Relaxed structures: Hg0.1875Mg0.8125S/MgSe on Zn0.625Cd0.375Se(110)

Each layer is strained to the substrate's lattice, and an alloy is one quasirandom cell.

Bulk Hg0.1875Mg0.8125S, strained in its (110) plane (3 Hg, 13 Mg and 16 S atoms), relaxed in r2SCAN+rVV10:
32
Lattice="8.235 0 0 0 11.646 0 0 0 7.8886" pbc="T T T"
S 2.058 4.259 0.981
S 6.176 4.259 0.991
Hg -0.001 5.805 0.997
Hg 4.117 5.811 0.973
S 2.138 10.161 0.985
S 6.097 10.162 0.985
Hg 0 11.617 0.983
Mg 4.117 11.644 0.99
S 4.114 1.464 2.976
S 8.23 1.516 3.046
Mg 2.06 2.865 2.994
Mg 6.165 2.869 3.006
S 0 7.368 3.042
S 4.118 7.36 3.028
Mg 2.061 8.734 2.977
Mg 6.175 8.735 2.977
S 2.061 4.405 4.922
S 6.173 4.403 4.936
Mg 0 5.798 4.944
Mg 4.117 5.794 4.914
S 2.064 10.233 4.93
S 6.172 10.233 4.93
Mg 0 11.588 4.93
Mg 4.118 11.623 4.942
S 0.006 1.518 6.81
S 0 7.37 6.836
S 4.117 7.359 6.81
S 4.12 1.468 6.897
Mg 2.071 2.873 6.852
Mg 6.174 2.865 6.867
Mg 2.06 8.735 6.882
Mg 6.174 8.734 6.882

Bulk MgSe, strained in its (110) plane (MgSe), relaxed in r2SCAN+rVV10:
{"group": "Imm2", "cell": {"a": 4.117, "b": 4.262, "c": 5.823}, "sites": [["Mg", "2a", 0, 0, 0.0029], ["Se", "2b", 0, 0.5, 0.2471]]}

A superlattice of the two layers (6 Hg, 58 Mg, 32 S and 32 Se atoms), relaxed in r2SCAN:
128
Lattice="8.235 0 0 0 11.646 0 0 0 32.8235" pbc="T T T"
S 2.06 4.238 1.004
S 6.174 4.238 1.005
Hg -0.001 5.784 1.016
Hg 4.117 5.791 1.004
S 2.14 10.136 1.012
S 6.095 10.137 1.012
Hg 0 11.598 1.002
Mg 4.117 11.605 1.043
S 4.117 1.44 3.003
Mg 2.071 2.842 3.01
Mg 6.163 2.842 3.012
Mg 2.063 8.698 2.998
Mg 6.173 8.698 2.997
S -0.001 1.498 3.068
S 0 7.338 3.067
S 4.118 7.328 3.067
S 2.064 4.37 4.946
S 6.171 4.37 4.946
S 2.06 10.206 4.946
S 6.175 10.206 4.946
Mg 0 5.759 4.955
Mg 4.117 5.758 4.95
Mg 0 11.576 4.951
Mg 4.117 11.592 4.957
S 0.001 1.494 6.841
S 0 7.336 6.848
S 4.117 7.326 6.84
S 4.118 1.436 6.914
Mg 2.073 2.844 6.878
Mg 6.163 2.843 6.88
Mg 2.062 8.703 6.896
Mg 6.172 8.703 6.896
S 2.06 4.228 8.894
S 6.174 4.228 8.895
Hg 0 5.778 8.906
Hg 4.117 5.787 8.901
S 2.143 10.127 8.893
S 6.092 10.127 8.893
Hg 0 11.587 8.905
Mg 4.117 11.621 8.897
S 4.117 1.428 10.886
Mg 2.072 2.837 10.904
Mg 6.161 2.837 10.905
Mg 2.064 8.703 10.889
Mg 6.171 8.703 10.888
S -0.001 1.488 10.978
S 0 7.339 10.96
S 4.118 7.324 10.972
S 2.061 4.369 12.83
S 6.174 4.369 12.83
S 2.059 10.198 12.842
S 6.176 10.198 12.842
Mg 4.118 11.584 12.847
Mg 0 5.759 12.851
Mg 4.118 5.759 12.864
Mg 0 11.576 12.875
S 0.001 1.466 14.802
S 4.118 1.468 14.78
Mg 2.057 2.842 14.758
Mg 6.18 2.842 14.76
S 0 7.282 14.79
S 4.118 7.285 14.797
Mg 2.059 8.659 14.762
Mg 6.176 8.659 14.762
Mg 0 0.061 16.809
Mg 4.118 0.066 16.793
Se 2.059 4.375 16.821
Se 6.176 4.375 16.821
Mg 0 5.884 16.804
Mg 4.118 5.884 16.807
Se 2.06 10.198 16.821
Se 6.176 10.198 16.82
Se 0 1.468 18.948
Se 4.118 1.465 18.943
Se 0 7.29 18.946
Se 4.118 7.29 18.947
Mg 2.06 2.968 18.956
Mg 6.175 2.967 18.957
Mg 2.059 8.791 18.957
Mg 6.176 8.792 18.957
Mg 0 0.051 21.077
Mg 4.118 0.052 21.077
Se 2.059 4.378 21.088
Se 6.176 4.378 21.089
Mg 0 5.874 21.078
Mg 4.118 5.874 21.077
Se 2.059 10.202 21.089
Se 6.176 10.202 21.089
Se 0 1.464 23.207
Se 4.118 1.462 23.213
Mg 2.059 2.958 23.215
Mg 6.176 2.958 23.216
Se 0 7.287 23.211
Se 4.117 7.287 23.208
Mg 2.059 8.782 23.216
Mg 6.176 8.782 23.216
Mg 0 0.044 25.332
Mg 4.117 0.047 25.345
Se 2.059 4.373 25.347
Se 6.176 4.373 25.347
Mg 0 5.868 25.338
Mg 4.117 5.867 25.332
Se 2.059 10.196 25.348
Se 6.176 10.196 25.348
Se 0 1.468 27.453
Se 4.117 1.465 27.474
Mg 2.059 2.96 27.48
Mg 6.175 2.96 27.48
Se 0 7.283 27.469
Se 4.117 7.285 27.457
Mg 2.059 8.779 27.479
Mg 6.176 8.779 27.479
Mg 0 0.038 29.567
Mg 4.117 0.053 29.606
Se 2.06 4.369 29.619
Se 6.175 4.369 29.619
Mg 0 5.865 29.596
Mg 4.117 5.863 29.576
Se 2.061 10.198 29.609
Se 6.173 10.198 29.609
Se 0 1.498 31.656
Se 0 7.346 31.682
Se 4.117 7.332 31.662
Se 4.117 1.427 31.76
Mg 2.082 2.962 31.76
Mg 6.153 2.962 31.761
Mg 2.063 8.833 31.777
Mg 6.171 8.833 31.777
